Relaxed structures: amorphous As33Ag20Se47

A learned potential made each cell by melting and quenching, and DFT then relaxed it at 0 K.

A cell of the glass, with its volume free (Ag20As32Se46), relaxed in r2SCAN+rVV10:
98
Lattice="13.3864 0 0 0 13.3864 0 0 0 13.3864" pbc="T T T"
Se 5.591 4.192 0.126
As 4.751 1.857 0.383
Se 2.256 9.444 0.432
Se 12.227 5.167 0.618
As 5.199 7.609 0.646
Ag 8.97 1.692 0.785
As 11.453 11.387 0.837
Se 5.029 11.606 1.083
Ag 12.774 1.697 1.151
Se 10.571 6.695 1.368
As 9.04 11.377 1.405
Se 1.334 13.348 1.526
As 0.643 8.026 1.627
Ag 2.343 2.428 2.239
Se 6.962 6.899 2.173
Se 2.214 6.3 2.342
As 3.15 10.753 2.347
As 6.1 4.63 2.485
Se 9.755 13.336 2.609
Se 4.876 1.653 2.726
Se 8.344 3.706 2.737
As 0.268 4.655 2.769
Ag 7.462 1.228 3.3
Se 9.24 9.797 3.312
Se 11.612 2.505 3.427
Se 4.526 9.146 3.535
As 0.299 12.522 3.471
Se 0.506 9.451 3.635
Ag 9.659 5.763 3.753
Se 12.549 6.006 4.312
Se 6.629 12.363 4.405
As 13.221 1.294 4.641
Se 1.674 2.747 4.79
Ag 11.557 9.146 4.777
As 8.97 11.655 4.936
Se 2.082 11.952 5.113
Ag 1.126 7.496 5.234
Ag 8.204 3.377 5.308
Se 3.969 4.611 5.476
As 3.488 8.594 5.613
As 5.104 6.661 5.705
As 3.564 0.383 5.788
Se 9.963 7.324 5.802
Se 9.625 1.341 6.247
As 7.823 8.306 6.223
As 5.409 12.066 6.473
Se 11.643 11.714 6.583
As 13.123 0.21 6.909
Se 11.982 3.881 6.894
Se 6.094 2.392 6.984
Se 8.582 10.443 7.024
Ag 13.02 9.65 7.285
Se 8.418 5.077 7.513
Se 1.511 6.21 7.49
Ag 4.842 9.668 7.597
As 0.986 3.772 7.657
As 11.408 1.771 7.915
Se 2.754 0.765 8.03
Ag 3.755 3.854 7.966
Se 5.119 6.885 8.134
As 8.739 0.189 8.241
As 6.254 0.302 8.192
As 12.949 7.281 8.378
As 7.527 7.216 8.495
Ag 10.913 5.649 8.762
As 6.991 3.655 8.9
Se 1.695 10.108 8.928
As 3.303 11.86 8.935
Ag 10.91 10.908 9.063
Se 8.662 2.093 9.731
Se 10.254 8.422 9.728
Se 6.459 10.09 9.664
Se 0.127 3.394 9.923
Se 3.926 3.514 10.506
Ag 5.114 1.178 10.567
As 0.262 7.431 10.728
Se 2.45 6.769 10.821
Ag 13.291 10.059 10.826
Se 13.104 12.686 10.904
Se 9.339 12.115 11.01
As 1.955 2.284 11.186
Se 9.582 5.049 11.225
As 4.846 9.227 11.249
Ag 6.567 12.194 11.224
Se 3.592 12.36 11.222
Ag 12.229 5.296 11.349
Se 5.976 7.097 11.734
As 9.481 8.925 11.889
Ag 7.85 3.365 12.199
As 11.162 12.941 12.21
Se 11.045 1.856 12.588
Ag 1.359 11.727 12.752
Se 6.8 0.881 12.858
As 8.897 6.614 12.881
Se 11.737 9.39 12.872
Ag 2.428 5.839 13.157
Se 1.42 3.365 13.271
As 6.157 9.818 13.302

A cell of the glass, with its volume free (Ag20As34Se48), relaxed in r2SCAN+rVV10:
102
Lattice="13.6206 0 0 0 13.6206 0 0 0 13.6206" pbc="T T T"
Se 0.951 2.157 0.042
Ag 5.278 7.186 0.217
Ag 10.166 8.87 0.195
As 12.841 3.791 0.623
Se 7.612 8.58 0.679
Ag 3.528 5.04 0.872
Ag 6.336 2.377 1.037
Ag 8.001 11.104 0.971
As 0.995 5.541 1.347
Ag 13.052 9.191 1.288
Se 7.481 0.03 1.501
As 3.49 10.524 1.702
As 1.118 11.226 1.732
Se 9.165 4.73 1.931
Se 11.641 12.805 1.887
As 10.541 1.293 2.01
Ag 5.449 12.151 2.081
As 1.152 13.608 2.586
Se 3.049 2.722 2.66
As 6.938 5.377 2.672
Se 12.242 2.947 2.797
Se 10.853 8.844 3.012
As 3.647 0.315 3.119
Se 0.41 7.145 3.065
Ag 7.113 8.985 3.252
Se 6.648 3.189 3.716
Se 4.02 5.909 3.725
Se 8.851 11.176 3.726
As 11.687 6.73 3.829
As 3.475 9.286 3.857
As 7.852 13.34 3.908
Ag 12.859 10.154 4.07
Se 9.752 1.204 4.297
Ag 0.972 2.601 4.394
Se 5.381 10.572 4.43
As 4.368 3.614 4.488
Se 7.613 6.684 4.672
Ag 11.517 12.628 4.702
Se 0.378 0.047 4.782
Se 1.606 10.454 5.087
As 5.331 7.203 5.436
Se 3.73 0.106 5.481
Se 9.985 4.331 5.631
Se 0.025 4.659 5.623
Ag 10.262 10.216 5.858
Ag 6.224 0.094 5.987
Se 11.71 7.881 6.003
As 11.949 3.117 6.425
Ag 2.982 2.357 6.569
As 1.59 8.575 6.753
Se 4.654 5.439 7.022
Se 7.093 2.605 7.091
Ag 2.054 5.069 7.131
Se 7.881 9.041 7.076
Se 11.312 12.144 7.29
Se 3.77 9.338 7.489
As 0.058 12.032 7.695
Se 7.878 12.661 7.705
As 10.559 4.503 7.919
As 12.093 6.493 7.985
Se 0.943 2.067 8.145
As 6.632 10.769 8.297
Ag 5.184 1.384 8.413
As 0.137 9.64 8.467
As 8.464 7.245 8.604
As 8.629 2.41 8.771
Se 3.537 13.104 9.118
Se 1.427 6.569 9.245
As 5.202 5.732 9.368
Se 10.659 7.846 9.38
Se 4.139 3.601 9.653
As 3.819 9.25 9.846
Ag 1.514 3.999 9.99
Ag 8.464 0.115 10.058
Se 11.71 0.588 10.061
As 1.686 0.797 10.053
As 13.546 12.634 10.116
Se 1.573 9.984 10.379
Se 7.659 3.849 10.457
As 3.372 6.927 10.544
Se 9.569 11.356 10.621
Se 7.461 8.009 10.669
As 7.4 10.424 10.702
Se 12.685 4.312 10.8
As 4.459 12.326 11.41
As 12.568 6.581 11.576
Se 6.153 0.298 11.719
As 9.688 3.763 11.698
Ag 4.891 2.525 12.135
Se 9.245 1.463 12.371
As 11.504 0.53 12.465
Se 2.377 3.571 12.474
Se 12.068 10.272 12.652
Ag 5.88 10.121 12.882
Se 3.064 13.415 13.046
Se 0.779 7.08 13.124
As 10.377 11.893 13.087
Se 1.071 12.051 13.1
As 8.817 5.561 13.312
Se 5.9 4.671 13.419
Se 3.498 9.01 13.476
Se 11.167 6.37 13.585

A cell of the glass, with its volume free (Ag20As32Se46), relaxed in r2SCAN+rVV10:
98
Lattice="13.4823 0 0 0 13.4823 0 0 0 13.4823" pbc="T T T"
Se 10.78 11.34 0.248
As 7.766 8.704 0.31
Se 7.197 11.084 0.559
Ag 4.818 2.684 0.828
Se 12.805 0.608 0.977
Se 2.186 2.558 0.981
As 8.028 5.158 1.137
Se 12.72 10.294 1.12
Se 8.807 2.772 1.156
Se 5.703 5.149 1.582
As 0.699 12.257 1.584
As 10.634 13.295 1.636
Se 11.633 4.13 1.844
As 2.301 4.76 1.802
As 2.853 9.436 1.818
Se 13.444 5.706 1.97
Se 4.057 12.909 2.184
As 10.458 7.323 2.447
Se 8.915 9.106 2.416
Se 5.008 8.876 2.688
Se 6.257 2.11 3.132
As 6.278 13.199 3.09
As 8.994 5.479 3.432
As 0.542 2.387 3.538
Se 1.735 7.982 3.489
Ag 8.69 2.754 3.917
Se 11.195 12.47 3.862
As 2.673 3.608 4.002
As 0.118 11.988 3.969
Ag 5.481 4.754 4.168
As 3.953 7.237 4.165
Se 11.477 8.139 4.442
Se 1.409 0.434 4.713
Se 7.442 6.692 4.671
Se 12.31 3.346 5.128
Ag 12.578 5.911 5.075
Ag 10.659 1.07 5.313
Se 3.838 11.488 5.467
As 5.427 13.333 5.458
Se 7.084 9.996 5.563
Se 1.981 5.162 5.717
Ag 9.536 7.911 6.086
As 7.647 12.247 6.091
Se 8.733 2.417 6.53
As 3.813 7.988 6.578
Se 5.364 4.163 6.677
As 1.645 9.229 6.694
As 9.554 4.725 6.892
As 5.101 10.123 6.972
Se 11.639 10.403 7.128
Se 0.306 7.279 7.32
Ag 1.706 0.293 7.407
Ag 6.236 1.673 7.377
As 3.161 3.818 7.43
Se 12.316 0.661 7.488
As 13.063 2.931 7.454
As 6.424 6.455 7.539
As 11.71 8.237 8.13
Se 8.365 8.07 8.393
Se 4.087 0.519 8.538
Se 11.302 4.264 8.53
Se 7.927 12.352 8.53
Ag 10.048 0.373 8.755
As 8.239 5.591 8.931
Se 2.185 9.782 8.994
As 0.961 11.856 9.056
As 3.003 5.427 9.407
As 4.863 7.077 9.405
As 11.99 11.428 9.377
Se 7.132 3.041 9.648
Ag 4.431 11.784 9.642
Ag 2.385 1.676 9.995
Ag 6.4 0.351 10.21
Ag 9.831 2.861 10.247
Ag 8.007 10.184 10.154
Se 12.307 9.229 10.404
Se 13.471 2.246 10.521
Se 13.29 6.047 10.902
Se 5.441 9.962 11.024
Se 3.666 3.97 11.211
Se 6.165 6.45 11.335
Se 10.097 0.547 11.421
Se 1.397 12.219 11.373
As 6.144 4.01 11.566
Ag 11.021 7.034 11.584
Ag 12.524 13.232 11.623
Se 9.625 4.939 12.027
Se 0.125 4.011 12.065
Se 9.413 9.006 12.085
Ag 0.742 9.808 12.239
Ag 8.259 12.506 12.174
Se 6.201 0.822 12.84
As 10.858 3.249 13.148
Ag 3.931 5.961 13.125
Ag 0.378 7.015 13.233
Se 2.657 8.233 13.186
As 4.964 10.703 13.223
As 4.209 13.08 13.229

A cell of the glass, with its volume free (Ag20As34Se48), relaxed in r2SCAN+rVV10:
102
Lattice="13.6891 0 0 0 13.6891 0 0 0 13.6891" pbc="T T T"
Ag 4.343 13.362 0.155
Se 4.604 10.825 0.4
Ag 11.628 12.339 0.41
Se 4.419 2.203 0.717
As 3.587 6.547 0.849
As 11.276 9.356 0.83
As 1.676 13.229 0.866
Se 9.873 1.744 1.046
Se 0.679 1.728 1.113
Se 9.032 10.21 1.174
As 2.225 4.689 1.734
As 12.9 5.87 1.658
As 10.666 7.015 1.664
As 8.247 0.184 1.895
Ag 9.095 4.244 1.974
Se 6.891 7.774 2.011
As 5.251 11.99 2.34
Se 5.849 4.843 2.482
Se 12.082 3.887 2.82
Se 12.008 13.066 2.836
As 4.019 3.319 2.929
Se 0.391 10.273 2.892
Se 3.411 7.744 2.997
As 0.749 12.655 3.148
As 8.614 8.912 3.181
As 6.902 1.826 3.325
Se 0.153 7.146 3.579
As 5.526 6.859 3.8
As 11.825 10.4 3.778
Se 3.552 11.597 3.852
Ag 10.638 1.272 4.007
Se 8.766 3.064 4.224
Se 7.161 10.519 4.287
Se 11.893 7.958 4.702
Se 6.591 0.199 5.066
As 12.097 4.665 5.134
As 0.823 5.1 5.065
Se 1.764 0.685 5.303
Se 1.761 9.6 5.753
Se 10.027 12.775 5.876
As 12.207 11.646 5.955
Se 5.024 3.536 6.078
Se 7.959 7.032 6.075
As 12.37 2.484 6.314
As 8.501 10.777 6.252
Ag 4.584 11.741 6.282
Ag 1.302 12.064 6.385
Ag 7.507 4.487 6.571
As 1.107 2.296 6.863
As 5.822 1.506 7.004
Se 4.174 7.131 6.956
Se 0.889 6.045 7.188
Ag 13.513 8.429 7.183
Ag 9.814 8.451 7.197
As 3.391 9.406 7.471
Ag 2.909 4.248 7.564
Se 6.899 11.709 7.601
Se 8.898 2.533 7.711
As 6.346 7.897 7.681
Se 3.864 0.19 7.85
Se 11.693 10.162 7.771
Ag 10.282 13.507 8.337
Se 12.232 3.676 8.434
Ag 9.714 4.718 8.69
Se 0.771 12.563 8.943
As 0.863 1.245 9.224
As 6.774 5.986 9.204
As 12.101 1.36 9.391
Se 1.905 9.1 9.356
Se 10.376 6.987 9.475
As 7.478 2.022 9.562
As 12.789 6.95 9.943
Se 8.23 9.483 9.888
Se 3.719 3.676 9.982
Ag 12.204 11.78 9.961
As 4.984 13.627 10.103
Se 4.886 11.183 10.19
Se 8.487 13.581 10.22
As 4.614 5.829 10.522
Ag 1.425 4.281 10.843
As 7.834 7.363 11.031
Ag 2.18 11.278 10.982
Se 8.268 3.663 11.175
Se 12.886 9.033 11.201
Ag 3.418 8.275 11.271
As 6.825 10.654 11.531
Se 3.157 0.225 11.554
Se 11.896 1.543 11.744
Se 13.026 5.36 11.734
Ag 10.778 4.042 11.782
Se 10.517 11.537 11.915
As 10.657 9.131 12.117
Se 5.931 8.496 12.23
Ag 9.494 0.819 12.39
Se 5.543 5.35 12.651
Ag 6.522 2.912 12.916
Se 0.426 11.981 13.01
Se 1.799 7.486 13.277
Se 7.162 0.266 13.406
As 2.244 3.069 13.515
Se 9.609 5.74 13.662
Ag 2.083 10.027 13.674

A cell of the glass, with its volume free (Ag20As32Se46), relaxed in r2SCAN+rVV10:
98
Lattice="13.5353 0 0 0 13.5353 0 0 0 13.5353" pbc="T T T"
As 8.263 2.98 0.125
Se 12.197 8.277 0.085
Se 7.415 10.872 0.139
Se 4.312 12.629 0.197
Ag 1.719 12.746 0.505
Ag 12.967 5.809 0.634
As 6.731 6.815 0.552
As 4.892 1.407 0.676
As 2.304 9.205 0.953
As 10.498 2.626 1.097
Se 3.534 5.993 1.075
Se 11.485 12.807 1.366
Se 13.387 0.758 1.5
Se 2.879 2.331 1.527
Se 0.448 10.57 1.46
As 7.426 9.068 1.603
As 1.558 7.023 1.912
Se 10.961 4.844 2.037
Ag 11.579 9.595 2.188
As 8.649 13.375 2.241
Se 6.88 5.434 2.497
Se 5.425 9.426 2.851
Ag 4.49 11.971 2.92
Ag 4.398 4.151 2.975
Se 9.218 8.979 3.092
Se 9.497 1.904 3.16
Se 6.379 0.324 3.373
Se 1.909 11.952 3.696
As 0.909 0.758 3.821
Ag 11.869 11.884 3.775
Ag 8.986 6.369 3.91
Ag 5.218 6.886 3.875
Se 0.751 4.258 4.037
Se 2.528 7.557 4.08
As 11.826 4.294 4.298
Se 11.62 6.634 4.756
Se 4.264 2.364 5.019
Se 12.672 0.413 5.221
Se 11.646 9.773 5.182
Ag 5.805 10.431 5.318
Se 9.415 12.891 5.288
As 7.018 12.762 5.424
As 1.074 6.139 5.527
Se 8.309 4.259 5.766
Ag 5.175 4.547 5.821
As 2.434 12.061 6.096
As 2.209 2.484 6.299
Se 8.128 9.425 6.299
Se 3.481 10.003 6.435
Se 5.577 6.967 6.502
As 10.031 10.838 6.599
Ag 10.405 3.429 7.116
As 6.787 0.947 7.246
As 2.444 4.75 7.234
As 7.745 6.124 7.157
Ag 11.531 6.162 7.225
As 4.545 0.004 7.503
Se 0.447 11.79 7.631
As 12.707 2.643 8.085
Ag 9.428 7.9 8.093
Ag 6.348 10.016 8.22
Se 0.252 4.83 8.366
Ag 0.858 0.635 8.516
Se 3.299 1.81 8.507
Se 0.355 8.302 8.547
As 8.042 12.789 8.579
Se 9.812 0.946 8.661
Ag 4.413 4.49 8.891
As 1.712 10.203 8.982
Se 6.987 4.974 9.176
As 11.525 8.927 9.274
Se 4.796 11.984 9.38
Se 10.511 5.639 9.477
Se 4.485 7.957 9.478
Se 7.89 8.692 10.151
Se 11.041 11.144 10.172
Se 6.218 1.67 10.622
As 12.375 2.558 10.566
As 6.425 6.9 10.612
As 6.674 12.888 10.68
As 10.332 1.26 10.989
As 11.732 7.088 10.952
Se 0.187 0.581 11.142
Se 0.965 10.823 11.342
Ag 2.953 12.625 11.423
Se 9.241 3.354 11.484
Se 4.486 4.222 11.626
Se 4.224 9.107 11.575
As 4.09 1.792 11.926
As 1.896 8.655 12.043
Ag 9.442 10.774 12.134
As 2.678 5.69 12.298
Se 0.69 4.482 12.357
Ag 12.002 12.249 12.388
As 10.046 8.149 12.461
Ag 1.438 1.965 12.931
Se 8.862 6.132 13.143
Se 8.092 0.557 13.526

A cell of the glass, with its volume free (Ag20As34Se48), relaxed in r2SCAN+rVV10:
102
Lattice="13.6985 0 0 0 13.6985 0 0 0 13.6985" pbc="T T T"
As 3.775 6.54 0.191
Se 12.258 6.759 0.158
As 9.656 10.808 0.24
As 6.267 5.009 0.49
Se 3.715 12.256 0.947
Se 5.677 1.369 1.157
Se 10.149 0.796 1.265
Se 8.523 4.582 1.442
As 6.889 8.421 1.395
Se 4.448 8.51 1.415
As 1.886 5.61 1.516
As 12.362 8.758 1.47
As 11.55 4.925 1.601
Se 10.001 9.111 2.014
Ag 8.036 2.022 2.104
Se 13.374 13.278 2.577
Se 1.982 2.298 2.724
As 3.568 4.125 2.769
Se 1.593 7.658 2.793
As 7.563 12.227 2.834
Ag 11.928 1.822 2.889
Se 13.378 3.963 2.959
Se 6.807 9.943 3.354
As 3.449 0.437 3.623
Se 6.227 6.401 3.596
As 12.96 7.558 3.581
As 1.51 12.402 3.796
As 8.178 5.078 3.874
Se 9.88 6.739 4.327
Ag 10.699 10.334 4.328
As 5.896 13.362 4.419
Ag 9.472 1.316 4.477
Ag 11.691 13.102 4.542
Se 6.824 1.865 4.584
Se 13.142 9.604 4.808
Se 9.023 12.279 4.785
Se 3.144 9.941 4.908
Se 3.087 4.827 4.973
Ag 8.322 8.573 5.247
Ag 0.343 4.891 5.274
Ag 2.549 7.431 5.354
Se 11.391 2.666 5.592
As 5.228 10.66 5.687
Se 3.458 0.91 5.993
Ag 5.307 6.179 5.95
As 1.231 13.409 6.135
Ag 10.463 5.13 6.335
Se 6.119 8.679 6.826
Se 12.308 12.134 6.932
Se 12.777 6.227 7.113
Ag 8.074 10.774 7.101
Ag 7.553 1.971 7.175
Ag 3.642 3.339 7.18
As 1.974 11.238 7.198
Ag 13.108 8.914 7.33
Se 8.116 4.563 7.543
As 10.347 1.788 7.564
Se 0.901 3.268 7.574
Se 4.323 11.858 7.692
As 2.37 6.548 7.849
Se 10.306 9.485 7.828
Se 7.846 13.135 8.186
As 12.182 0.321 8.344
Se 4.51 5.551 8.328
As 8.849 7.664 8.43
As 0.376 5.196 8.861
Ag 0.949 1.047 8.959
As 2.653 8.695 9.013
Ag 5.703 10.191 9.084
Se 11.16 3.213 9.345
Se 1.754 12.243 9.526
Se 6.05 2.09 9.563
As 3.572 1.943 9.776
As 9.026 4.353 9.752
Se 0.36 8.724 9.824
Se 10.244 6.478 10.003
Ag 10.891 10.719 10.04
As 6.378 13.394 10.049
Se 7.395 8.651 10.177
Se 10.787 13.363 10.238
As 13.618 11.034 10.5
Ag 8.171 11.039 10.737
Se 2.941 3.997 10.922
As 4.002 7.98 10.966
Se 0.156 1.746 11.44
Se 3.68 0.361 11.646
Se 4.292 10.339 11.602
Se 7.911 13.357 11.936
Se 7.021 5.785 12.139
As 12.038 0.336 12.291
Se 2.125 7.387 12.319
Ag 8.838 7.548 12.33
Se 10.644 9.417 12.272
Se 0.543 11.383 12.768
As 10.369 2.114 12.937
As 1.868 1.05 13.077
As 5.325 2.812 13.067
As 2.865 3.354 13.221
Se 12.209 3.615 13.391
Se 7.262 10.258 13.474
As 2.747 10.411 13.51
Ag 6.08 12.709 13.693
